Relaxed structures from a DFT study of interstitial H in amorphous InGaZnO4 (cooled at 270 K/ps)

They can include metastable forms and reference structures, such as a clean host or a free molecule. Learned potentials proposed many of the starting structures, and made any amorphous part.

A periodic cell (Ga24HIn24O96Zn24, charge +1), relaxed in r2SCAN:
169
Lattice="12.8664 0 0 0 12.8664 0 0 0 12.8664" pbc="T T T"
In 0.981 0.604 0.011
O 0.563 6.346 0.011
Zn 2.338 5.599 0.089
O 3.884 6.776 0.084
O 6.717 6.779 0.393
O 9.716 6.681 0.608
Zn 9.639 10.703 0.622
Ga 3.367 8.539 0.82
O 11.667 4.311 0.863
Zn 8.956 3.01 1.054
Zn 8.064 8.049 1.101
Zn 10.637 0.552 1.162
O 5.057 1.293 1.23
O 8.141 11.728 1.217
Zn 3.776 12.784 1.225
O 5.198 4.174 1.407
O 12.435 1.438 1.491
In 3.533 2.815 1.456
Ga 0.218 3.267 1.452
O 1.949 4.252 1.489
In 0.212 10.01 1.488
O 3.599 10.91 1.47
O 7.817 1.592 1.733
O 2.253 1.114 1.765
Ga 10.623 5.575 1.771
Zn 5.208 6.385 1.868
O 4.858 8.504 1.86
O 1.844 8.656 1.929
H 2.768 10.784 1.952
O 11.016 9.942 2.058
Zn 6.188 2.335 2.341
O 9.238 4.446 2.37
Zn 7.917 12.671 2.877
O 10.185 0.107 2.988
O 11.276 6.764 2.993
O 8.273 8.462 2.981
O 0.456 11.566 3.042
In 5.008 10.209 3.061
O 3.658 6.022 3.168
In 0.757 0.912 3.253
Ga 2.146 4.721 3.338
Zn 11.348 11.503 3.322
O 0.493 3.297 3.409
O 6.596 6.22 3.392
Ga 7.849 4.817 3.5
In 10.267 8.608 3.534
O 6.033 11.914 3.482
O 3.446 3.346 3.751
O 6.566 3.466 3.781
In 2.455 7.818 3.816
O 1.134 6.134 3.883
Zn 4.943 4.767 4.087
Ga 7.011 7.871 4.215
O 3.176 10.032 4.259
Ga 12.319 6.685 4.56
Zn 1.785 11.272 4.554
O 8.016 0.649 4.666
O 5.705 9.041 4.66
O 2.191 0.433 4.804
In 10.075 1.137 4.834
O 10.722 10.373 4.774
O 12.246 1.116 4.859
O 0.246 8.439 4.899
Zn 3.556 1.857 5.088
Ga 12.427 3.277 5.081
O 10.54 3.125 5.183
O 8.334 4.942 5.233
Zn 7.102 2.326 5.251
O 10.686 7.653 5.397
In 6.314 12.216 5.53
O 12.224 5.127 5.647
O 5.459 1.296 5.692
O 3.085 7.698 5.802
O 7.647 7.537 5.944
O 5.509 4.971 5.958
Ga 12.051 9.781 5.987
O 7.738 10.824 6.076
O 0.496 11.285 6.109
In 4.169 9.447 6.173
Zn 9.543 11.258 6.165
O 0.918 2.754 6.332
In 0.762 0.621 6.427
Ga 9.451 4.013 6.472
Ga 7.097 5.817 6.513
Zn 1.395 7.852 6.573
O 9.855 0.321 6.83
Ga 9.584 7.263 6.787
O 4.75 11.462 6.847
O 3.575 2.593 6.942
O 8.174 2.695 6.859
Ga 4.508 4.263 7.291
O 10.942 10.698 7.397
Ga 12.262 5.294 7.484
O 8.758 5.652 7.46
O 0.141 9.118 7.493
In 7.371 9.386 7.46
In 5.309 1.477 7.796
Ga 1.93 3.241 7.85
O 0.724 6.592 7.85
O 5.453 8.843 7.771
O 2.759 9.932 7.816
Ga 8.637 1.257 7.934
O 10.748 3.985 7.889
O 2.932 4.829 7.945
Ga 1.059 10.738 7.918
O 11.014 6.642 8.01
O 9.162 8.568 7.975
O 1.918 12.497 8.054
O 7.075 0.308 8.165
Zn 11.171 12.497 8.157
O 12.392 1.165 8.26
O 6.187 6.097 8.282
Ga 3.722 11.639 8.456
O 5.579 3.421 8.571
O 0.348 4.112 8.64
Ga 11.809 2.845 8.903
Ga 5.32 7.555 9.019
In 12.218 7.977 9.056
Zn 9.848 10.162 9.067
O 4.468 0.331 9.232
In 9.686 5.685 9.433
In 2.015 5.972 9.363
Zn 1.113 0.615 9.535
O 2.132 2.279 9.512
Ga 6.53 4.714 9.467
O 3.608 7.295 9.542
O 7.837 10.294 9.453
O 9.399 1.58 9.569
Zn 6.947 11.976 9.717
O 8.23 4.266 9.801
In 2.647 9.11 9.847
O 0.853 10.511 9.796
O 10.685 11.87 9.916
O 3.724 10.827 10.179
O 1.037 7.701 10.28
O 11.039 9.16 10.279
O 11.477 2.997 10.694
O 11.368 6.155 10.729
O 5.958 8.12 10.681
O 8.725 7.036 10.788
Zn 7.784 8.873 10.842
Zn 8.46 2.711 10.919
O 0.013 0.281 11.04
In 10.8 0.824 11.031
O 5.61 5.22 11.014
O 1.85 4.86 11.099
In 4.771 0.815 11.242
Ga 2.276 3.069 11.157
In 12.186 10.925 11.223
O 6.603 1.979 11.457
O 6.311 12.223 11.493
In 12.462 4.649 11.702
Zn 2.593 11.116 11.773
Ga 5.448 6.863 11.9
In 10.489 7.867 11.883
O 3.876 2.775 12.017
Ga 0.859 7.944 12.109
O 2.466 9.031 12.134
O 3.043 0.094 12.172
Zn 8.275 5.848 12.296
O 0.916 2.763 12.443
In 5.907 3.683 12.412
O 8.042 3.998 12.533
O 8.846 9.171 12.545
O 9.504 1.501 12.564
O 12.302 9.007 12.575
O 10.941 11.965 12.708
In 7.515 0.4 12.842
O 0.917 11.323 12.864

A periodic cell (Ga24HIn24O96Zn24, charge +1), relaxed in HSE06:
169
Lattice="12.8664 0 0 0 12.8664 0 0 0 12.8664" pbc="T T T"
In 0.976 0.611 0.011
O 0.909 11.334 0.002
Zn 2.331 5.598 0.08
O 3.879 6.783 0.078
O 6.716 6.784 0.386
O 9.724 6.67 0.585
Zn 9.646 10.692 0.621
Ga 3.355 8.54 0.82
O 11.682 4.317 0.855
Zn 8.934 3.02 1.05
Zn 8.081 8.033 1.104
Zn 10.635 0.53 1.168
O 8.171 11.753 1.208
Zn 3.75 12.789 1.222
O 5.02 1.304 1.265
O 5.191 4.157 1.396
O 12.433 1.437 1.486
In 3.519 2.813 1.453
Ga 0.22 3.262 1.451
O 1.951 4.253 1.491
In 0.213 10.018 1.479
O 3.601 10.918 1.497
O 7.801 1.595 1.719
O 2.227 1.124 1.76
Ga 10.628 5.574 1.758
Zn 5.213 6.404 1.873
O 4.846 8.515 1.854
O 1.843 8.668 1.943
H 2.777 10.776 1.975
O 11.034 9.926 2.073
Zn 6.184 2.368 2.321
O 9.238 4.458 2.37
O 11.319 6.767 2.947
Zn 7.903 12.673 2.875
O 10.208 0.102 3.01
O 8.292 8.446 2.987
O 0.454 11.565 3.041
In 4.999 10.2 3.071
In 0.741 0.907 3.248
O 3.661 6.031 3.167
Ga 2.15 4.729 3.334
Zn 11.345 11.475 3.341
O 0.489 3.291 3.405
O 6.606 6.221 3.392
Ga 7.855 4.819 3.514
In 10.285 8.581 3.531
O 6.044 11.882 3.496
O 3.441 3.358 3.754
O 6.574 3.471 3.786
In 2.469 7.807 3.813
O 1.145 6.141 3.895
Zn 4.946 4.767 4.092
Ga 7.02 7.869 4.216
O 3.184 10.031 4.268
Zn 1.797 11.285 4.544
Ga 12.304 6.663 4.55
O 8.021 0.651 4.661
O 5.705 9.032 4.653
O 2.181 0.443 4.795
In 10.075 1.138 4.839
O 10.722 10.33 4.792
O 12.251 1.115 4.865
O 0.192 8.421 4.945
Zn 3.546 1.869 5.098
Ga 12.436 3.261 5.083
O 10.548 3.113 5.196
O 8.331 4.933 5.247
Zn 7.099 2.313 5.252
O 10.619 7.522 5.325
In 6.305 12.21 5.527
O 12.251 5.109 5.645
O 5.462 1.281 5.719
O 3.069 7.723 5.795
O 7.631 7.527 5.947
O 5.502 4.979 5.968
Ga 12.076 9.819 6.006
O 7.725 10.85 6.119
O 0.516 11.287 6.115
In 4.174 9.442 6.176
Zn 9.542 11.245 6.169
O 0.932 2.737 6.332
In 0.767 0.618 6.423
Ga 9.45 4.005 6.477
Ga 7.093 5.814 6.517
Zn 1.372 7.853 6.564
O 9.838 0.322 6.826
Ga 9.575 7.249 6.77
O 4.749 11.45 6.847
O 3.585 2.602 6.949
O 8.177 2.691 6.862
Ga 4.511 4.265 7.301
O 10.961 10.728 7.395
Ga 12.261 5.297 7.475
O 8.752 5.655 7.466
O 0.142 9.136 7.52
In 7.374 9.382 7.461
In 5.314 1.481 7.812
Ga 1.931 3.242 7.85
O 5.468 8.832 7.763
O 2.764 9.936 7.824
Ga 8.634 1.26 7.939
O 10.744 3.993 7.892
O 0.72 6.593 7.856
O 9.188 8.603 7.906
Ga 1.072 10.743 7.936
O 2.938 4.823 7.967
O 11.014 6.644 8.003
O 1.91 12.5 8.052
O 7.074 0.332 8.211
Zn 11.15 12.522 8.166
O 12.388 1.174 8.253
O 6.18 6.093 8.288
Ga 3.723 11.642 8.452
O 5.592 3.424 8.566
O 0.344 4.112 8.614
Ga 11.814 2.854 8.898
Ga 5.316 7.553 9.015
In 12.219 7.967 9.05
Zn 9.869 10.157 9.059
O 4.452 0.342 9.232
In 9.691 5.685 9.424
In 2.017 5.982 9.358
Zn 1.098 0.626 9.53
O 2.115 2.287 9.511
Ga 6.532 4.718 9.47
O 3.599 7.31 9.523
O 7.853 10.275 9.451
O 9.408 1.581 9.571
Zn 6.974 11.959 9.731
O 8.231 4.284 9.817
In 2.65 9.117 9.845
O 0.872 10.539 9.821
O 10.692 11.878 9.928
O 3.727 10.824 10.17
O 1.04 7.716 10.267
O 11.054 9.15 10.271
O 11.499 3 10.689
O 11.363 6.146 10.724
O 5.955 8.104 10.677
O 8.738 7.036 10.774
Zn 7.78 8.864 10.849
Zn 8.447 2.709 10.916
In 10.803 0.832 11.033
O 5.615 5.218 11.02
O 0.006 0.295 11.05
O 1.838 4.858 11.081
In 4.772 0.804 11.239
Ga 2.272 3.071 11.154
In 12.184 10.935 11.224
O 6.589 1.976 11.472
O 6.322 12.238 11.498
In 12.459 4.654 11.701
Zn 2.572 11.127 11.75
Ga 5.445 6.859 11.904
In 10.489 7.862 11.868
O 3.87 2.772 12.007
Ga 0.852 7.957 12.092
O 2.458 9.034 12.137
O 3.043 0.096 12.167
Zn 8.272 5.846 12.284
O 0.925 2.767 12.448
In 5.89 3.679 12.405
O 8.019 3.998 12.531
O 8.858 9.159 12.545
O 9.506 1.493 12.559
O 12.299 9.013 12.569
O 10.947 11.955 12.707
In 7.529 0.405 12.839
O 0.569 6.356 12.848

A periodic cell (Ga24HIn24O96Zn24, charge -1), relaxed in r2SCAN:
169
Lattice="12.8664 0 0 0 12.8664 0 0 0 12.8664" pbc="T T T"
O 0.549 6.303 0.025
Zn 2.362 5.618 0.097
O 3.885 6.791 0.122
O 6.634 6.943 0.463
O 9.876 6.635 0.595
Zn 9.699 10.72 0.612
O 11.708 4.273 0.884
Ga 3.245 8.794 0.907
Zn 8.942 3.06 1.036
Zn 10.651 0.587 1.139
O 3.796 10.655 1.058
O 5.1 1.148 1.158
Zn 7.546 8.677 1.155
O 8.258 11.819 1.205
Zn 3.837 12.557 1.224
In 3.554 2.663 1.384
Ga 0.277 3.225 1.399
O 5.234 4.029 1.4
O 2.023 4.173 1.44
O 12.489 1.412 1.481
H 6.366 9.749 1.489
In 0.227 10.065 1.498
O 7.839 1.631 1.724
O 2.326 0.954 1.765
Ga 10.669 5.549 1.797
Zn 5.142 6.374 1.901
O 1.65 8.594 1.891
O 11.019 9.967 2.054
Zn 6.171 2.331 2.28
O 4.322 8.236 2.31
O 9.249 4.454 2.377
In 5.058 10.191 2.892
Zn 7.913 12.696 2.867
O 10.216 0.176 2.961
O 8.291 8.443 3.013
O 11.202 6.702 3.128
O 0.429 11.599 3.051
In 0.814 0.895 3.248
O 3.735 5.774 3.236
Ga 2.214 4.585 3.308
Zn 11.348 11.548 3.319
O 0.556 3.292 3.39
O 6.586 6.23 3.411
O 5.984 11.981 3.421
Ga 7.855 4.853 3.494
In 10.261 8.621 3.519
O 3.484 3.156 3.71
O 1.249 6.101 3.715
In 2.673 7.745 3.666
O 6.632 3.427 3.769
Zn 4.992 4.59 4.111
Ga 7.012 7.897 4.228
O 3.223 10.127 4.231
Ga 12.51 6.613 4.433
O 5.752 9.145 4.63
Zn 1.735 11.222 4.557
O 8.052 0.595 4.668
O 10.67 10.473 4.743
O 2.19 0.409 4.831
In 10.1 1.178 4.803
O 12.267 1.181 4.831
O 0.139 8.365 4.873
Zn 3.575 1.782 5.126
O 10.555 3.176 5.121
Ga 12.456 3.267 5.061
Zn 7.13 2.266 5.231
O 8.359 5.012 5.222
In 6.239 12.154 5.459
O 12.298 5.153 5.608
O 10.537 8.003 5.563
O 5.495 1.264 5.727
O 3.053 7.721 5.71
O 5.535 4.874 5.986
O 7.583 7.548 5.984
Ga 11.759 9.546 6.011
In 4.143 9.475 6.103
O 0.417 11.338 6.113
Zn 9.49 11.332 6.102
O 7.689 10.871 6.165
O 0.945 2.752 6.318
In 0.749 0.612 6.425
Ga 9.459 4.049 6.432
Ga 7.069 5.813 6.522
Zn 1.357 7.866 6.487
O 9.904 0.341 6.798
O 8.214 2.702 6.808
Ga 9.48 7.315 6.859
O 4.749 11.46 6.873
O 3.594 2.557 6.974
Ga 4.511 4.226 7.336
O 0.061 9.092 7.416
O 10.77 10.613 7.412
Ga 12.245 5.309 7.469
O 8.721 5.65 7.479
In 7.301 9.42 7.517
O 5.388 8.817 7.732
In 5.352 1.454 7.827
O 10.778 3.999 7.793
O 0.715 6.606 7.818
O 2.712 9.908 7.767
Ga 1.011 10.715 7.812
Ga 8.725 1.309 7.921
Ga 1.906 3.232 7.859
O 2.927 4.81 7.955
O 10.982 6.668 7.998
Zn 11.176 12.431 8.13
O 1.938 12.478 8.065
O 8.969 8.441 8.197
O 7.171 0.423 8.29
O 12.384 1.147 8.251
O 6.129 6.083 8.288
Ga 3.69 11.614 8.466
O 5.582 3.403 8.627
O 0.317 4.099 8.629
Ga 11.696 2.826 8.903
Ga 5.248 7.555 9.009
In 12.194 8.012 9.061
Zn 9.759 10.161 9.111
O 4.574 0.25 9.259
O 9.66 1.759 9.445
In 1.961 5.956 9.353
Zn 1.117 0.61 9.514
O 2.154 2.265 9.504
Ga 6.534 4.727 9.488
In 9.599 5.825 9.476
O 3.53 7.308 9.506
O 7.76 10.342 9.489
O 0.727 10.417 9.666
Zn 6.884 12.027 9.745
O 8.247 4.275 9.778
In 2.532 9.115 9.835
O 10.656 11.886 9.909
O 3.675 10.78 10.17
O 0.967 7.654 10.307
O 10.981 9.172 10.29
O 11.546 3.032 10.73
O 11.327 6.203 10.706
O 5.906 8.126 10.66
Zn 7.738 8.879 10.849
Zn 8.564 2.778 10.94
O 8.654 7.068 10.896
O 0.03 0.25 11.014
In 10.848 0.824 11.027
O 5.613 5.255 11.025
O 1.832 4.843 11.103
Ga 2.275 3.056 11.15
In 12.209 10.914 11.201
In 4.785 0.839 11.275
O 6.679 2.005 11.431
O 6.294 12.236 11.54
In 12.428 4.716 11.698
Ga 5.401 6.901 11.922
In 10.446 7.914 11.933
O 3.912 2.777 11.972
Zn 2.835 11.03 11.964
O 3.054 0.092 12.139
O 2.423 8.959 12.097
Ga 0.824 7.926 12.156
In 5.947 3.706 12.378
O 9.498 1.563 12.489
O 0.985 2.666 12.45
O 8.047 4.112 12.552
Zn 8.241 6.018 12.565
O 12.273 9.019 12.571
O 8.801 9.229 12.568
O 10.976 12.011 12.69
O 0.941 11.278 12.809
In 7.5 0.435 12.851
In 1.03 0.529 12.86

A periodic cell (Ga24HIn24O96Zn24, charge -1), relaxed in HSE06:
169
Lattice="12.8664 0 0 0 12.8664 0 0 0 12.8664" pbc="T T T"
O 0.571 6.309 0.009
Zn 2.366 5.593 0.069
O 3.958 6.612 0.103
O 6.662 6.951 0.431
O 9.905 6.616 0.564
Zn 9.697 10.708 0.608
O 11.727 4.286 0.879
Zn 8.926 3.058 1.029
Ga 3.162 8.96 0.988
Zn 10.645 0.56 1.142
O 3.811 10.719 1.107
O 5.064 1.164 1.182
Zn 7.554 8.649 1.157
O 8.281 11.837 1.201
Zn 3.791 12.601 1.243
In 3.547 2.674 1.373
Ga 0.278 3.22 1.397
O 5.239 4.002 1.398
O 2.015 4.158 1.44
O 12.485 1.416 1.475
H 6.37 9.743 1.527
In 0.175 10.102 1.486
O 7.826 1.624 1.713
O 2.29 0.991 1.758
Ga 10.668 5.546 1.792
Zn 5.107 6.372 1.852
O 1.603 8.68 1.966
O 11.007 9.958 2.077
Zn 6.17 2.34 2.274
O 4.271 8.249 2.266
O 9.247 4.457 2.369
In 5.085 10.187 2.916
Zn 7.906 12.694 2.874
O 10.234 0.183 2.984
O 8.3 8.42 3.021
O 0.42 11.62 3.048
O 11.193 6.697 3.129
In 0.791 0.905 3.246
O 3.731 5.779 3.232
Ga 2.216 4.582 3.296
O 0.549 3.293 3.392
O 6.587 6.213 3.388
Zn 11.344 11.541 3.352
Ga 7.859 4.842 3.499
In 10.257 8.614 3.534
O 6.02 11.957 3.462
O 3.484 3.171 3.707
O 1.254 6.102 3.7
In 2.692 7.715 3.655
O 6.643 3.42 3.775
Zn 5.004 4.6 4.094
Ga 7.014 7.867 4.222
O 3.27 10.186 4.251
Ga 12.514 6.596 4.414
Zn 1.748 11.247 4.544
O 5.733 9.088 4.612
O 8.067 0.602 4.679
O 2.179 0.436 4.815
In 10.103 1.184 4.816
O 12.268 1.187 4.842
O 10.664 10.456 4.759
O 0.089 8.335 4.911
Zn 3.573 1.797 5.121
O 10.564 3.169 5.138
Ga 12.463 3.258 5.067
Zn 7.129 2.26 5.244
O 8.366 4.994 5.226
In 6.241 12.163 5.488
O 12.316 5.149 5.603
O 10.49 8.008 5.574
O 5.491 1.257 5.745
O 3.028 7.762 5.686
O 5.535 4.878 5.974
O 7.58 7.523 5.976
Ga 11.709 9.507 6.039
In 4.149 9.482 6.099
Zn 9.474 11.332 6.103
O 0.44 11.365 6.128
O 7.671 10.864 6.176
O 0.947 2.742 6.33
In 0.761 0.612 6.42
Ga 9.465 4.037 6.445
Ga 7.074 5.797 6.511
Zn 1.336 7.886 6.48
O 9.887 0.343 6.809
O 8.223 2.697 6.821
Ga 9.448 7.308 6.866
O 4.758 11.452 6.896
O 3.604 2.575 6.97
Ga 4.532 4.236 7.336
O 0.042 9.111 7.435
O 10.747 10.611 7.413
Ga 12.248 5.331 7.454
O 8.725 5.638 7.479
In 7.295 9.432 7.537
O 5.398 8.797 7.713
In 5.332 1.45 7.837
Ga 1.934 3.241 7.846
O 10.797 3.995 7.8
O 0.717 6.623 7.826
O 2.713 9.907 7.773
Ga 1.019 10.72 7.813
Ga 8.698 1.298 7.934
O 2.953 4.815 7.97
O 10.982 6.674 7.996
Zn 11.156 12.437 8.131
O 1.945 12.483 8.069
O 12.381 1.153 8.248
O 8.945 8.437 8.196
O 7.139 0.403 8.264
O 6.116 6.06 8.269
Ga 3.685 11.623 8.471
O 5.611 3.393 8.599
O 0.348 4.129 8.592
Ga 11.795 2.858 8.879
Ga 5.247 7.537 8.988
In 12.204 7.999 9.066
Zn 9.77 10.149 9.117
O 4.545 0.271 9.275
In 1.97 5.967 9.344
Zn 1.111 0.61 9.512
O 9.541 1.683 9.516
O 2.129 2.277 9.494
Ga 6.56 4.715 9.466
In 9.624 5.813 9.472
O 3.527 7.321 9.489
O 7.769 10.34 9.496
O 0.75 10.444 9.678
Zn 6.902 12.029 9.748
O 8.268 4.286 9.776
In 2.538 9.119 9.829
O 10.682 11.885 9.917
O 3.676 10.772 10.169
O 0.985 7.678 10.306
O 11 9.16 10.285
O 5.916 8.091 10.635
O 11.558 3.03 10.689
O 11.348 6.193 10.695
Zn 7.742 8.856 10.845
Zn 8.524 2.765 10.932
O 8.691 7.062 10.879
O 0.022 0.265 11.022
In 10.843 0.837 11.01
O 5.656 5.233 10.998
Ga 2.264 3.057 11.14
O 1.795 4.834 11.068
In 12.213 10.924 11.193
In 4.787 0.843 11.289
O 6.655 2.008 11.46
O 6.308 12.261 11.539
In 12.428 4.715 11.698
Ga 5.419 6.872 11.903
In 10.455 7.912 11.922
Zn 2.819 11.058 11.931
O 3.898 2.784 11.962
O 3.046 0.11 12.136
O 2.452 8.934 12.141
Ga 0.835 7.933 12.155
O 0.976 2.674 12.441
In 5.932 3.717 12.375
O 9.522 1.538 12.509
O 8.036 4.101 12.542
Zn 8.258 6.007 12.546
O 12.281 9.022 12.565
O 8.81 9.213 12.566
O 11 11.977 12.698
In 7.521 0.435 12.848
O 0.952 11.286 12.809
In 1.018 0.542 12.858

A periodic cell (Ga24HIn24O96Zn24, charge -1), relaxed in r2SCAN:
169
Lattice="12.8664 0 0 0 12.8664 0 0 0 12.8664" pbc="T T T"
Zn 2.415 5.496 0.009
O 0.62 6.242 0.019
O 4.043 6.436 0.105
O 11.277 11.673 0.198
O 6.753 6.841 0.374
O 9.716 6.67 0.572
Zn 9.684 10.605 0.726
O 11.614 4.283 0.828
Zn 8.963 2.986 1.017
Zn 8.126 8.021 1.099
Ga 3.142 9.147 1.07
Zn 10.661 0.44 1.19
O 8.223 11.714 1.228
Ga 0.192 3.286 1.427
In 0.079 10.23 1.392
Zn 3.779 12.628 1.401
O 4.979 1.208 1.481
O 12.396 1.461 1.522
In 3.526 2.734 1.501
O 5.267 4.055 1.501
O 1.948 4.18 1.483
O 3.888 10.785 1.476
O 2.215 0.987 1.647
O 7.835 1.559 1.695
Ga 10.609 5.554 1.738
Zn 5.057 6.358 1.854
O 1.569 8.817 2.003
O 4.33 8.301 2.241
O 10.955 9.863 2.166
Zn 6.226 2.329 2.33
O 9.206 4.443 2.336
O 11.317 6.734 2.92
Zn 7.912 12.654 2.899
O 10.171 0.07 3.035
O 8.259 8.448 2.981
O 0.347 11.632 3.07
In 0.75 0.916 3.232
O 3.659 5.842 3.244
In 4.975 10.224 3.167
Ga 2.117 4.675 3.333
O 6.57 6.223 3.345
O 0.48 3.313 3.404
Zn 11.268 11.43 3.416
Ga 7.834 4.837 3.479
In 10.252 8.523 3.586
O 6.123 11.875 3.565
O 3.4 3.241 3.737
In 2.621 7.777 3.683
O 6.611 3.45 3.798
O 1.164 6.178 3.812
Zn 4.953 4.634 4.063
Ga 6.983 7.848 4.197
O 3.189 10.11 4.37
Ga 12.343 6.666 4.497
Zn 1.736 11.266 4.476
O 8.039 0.676 4.696
O 5.721 9.041 4.71
O 2.17 0.439 4.787
In 10.091 1.141 4.851
O 12.255 1.147 4.879
O 10.684 10.296 4.879
O 0.123 8.421 4.985
Zn 3.57 1.813 5.074
Ga 12.433 3.264 5.08
O 10.542 3.147 5.154
O 8.353 4.979 5.209
Zn 7.1 2.325 5.265
O 10.581 7.389 5.297
O 12.315 5.125 5.623
In 6.36 12.234 5.609
O 5.451 1.295 5.691
O 3.07 7.711 5.733
O 5.547 4.942 5.927
O 7.62 7.534 5.936
Ga 12.092 9.827 6.038
O 7.775 10.824 6.099
O 0.523 11.296 6.119
In 4.127 9.453 6.213
O 0.913 2.758 6.335
Zn 9.568 11.253 6.259
Ga 9.465 4.043 6.44
In 0.781 0.622 6.455
Ga 7.105 5.815 6.489
Zn 1.381 7.849 6.507
O 8.179 2.743 6.85
Ga 9.6 7.237 6.787
O 9.876 0.348 6.87
O 3.595 2.65 6.897
O 4.768 11.463 6.884
Ga 4.534 4.31 7.282
Ga 12.297 5.374 7.441
In 7.361 9.333 7.405
O 8.754 5.661 7.47
O 0.178 9.143 7.523
O 11.007 10.761 7.47
In 5.255 1.496 7.79
Ga 1.959 3.323 7.785
O 10.773 4.004 7.839
O 9.227 8.646 7.845
O 5.445 8.834 7.769
Ga 8.601 1.278 7.886
O 2.954 4.924 7.878
O 0.765 6.65 7.875
O 2.796 9.926 7.911
Ga 1.105 10.743 7.944
O 7.049 0.286 7.992
O 11.039 6.673 8.017
O 1.947 12.499 8.072
O 6.144 6.106 8.245
O 12.399 1.163 8.261
Zn 11.175 12.522 8.252
Ga 3.75 11.637 8.481
O 5.589 3.432 8.558
O 0.368 4.21 8.585
Ga 11.931 2.889 8.801
Ga 5.293 7.566 9.031
In 12.283 7.991 9.09
Zn 9.834 10.154 9.066
O 4.532 0.322 9.258
O 2.081 2.374 9.369
Ga 6.559 4.74 9.421
In 9.761 5.619 9.433
In 2.039 5.965 9.407
O 7.831 10.246 9.397
O 9.135 1.503 9.622
O 3.595 7.337 9.595
Zn 7.053 12.004 9.594
Zn 1.269 0.587 9.669
O 8.25 4.25 9.731
O 0.835 10.532 9.809
In 2.617 9.15 10.026
O 10.544 11.888 10.002
O 3.725 10.87 10.228
O 11.041 9.167 10.259
O 1.044 7.681 10.374
O 11.422 3.058 10.554
O 11.408 6.136 10.728
O 8.768 7.021 10.739
O 5.979 8.114 10.675
Zn 7.798 8.866 10.836
In 10.739 0.993 10.897
Zn 8.267 2.721 10.883
O 12.678 0.273 11.014
O 5.719 5.232 10.985
O 1.896 4.719 11.053
Ga 2.282 2.834 11.157
In 12.158 10.951 11.197
O 2.436 0.731 11.341
In 4.758 0.755 11.311
O 6.499 12.246 11.365
O 6.53 1.981 11.567
In 12.527 4.622 11.673
Zn 2.774 11.547 11.744
Ga 5.444 6.867 11.905
In 10.524 7.855 11.861
O 3.891 2.79 12.116
O 2.531 8.873 12.228
Zn 8.258 5.854 12.256
Ga 0.913 7.897 12.255
O 0.785 2.809 12.417
In 5.846 3.745 12.438
O 8.054 3.981 12.491
O 8.882 9.161 12.523
H 4.183 12.294 12.521
O 9.603 1.369 12.612
O 12.328 8.998 12.559
In 7.596 0.343 12.81
In 0.829 0.637 12.828
O 1.16 11.388 12.795
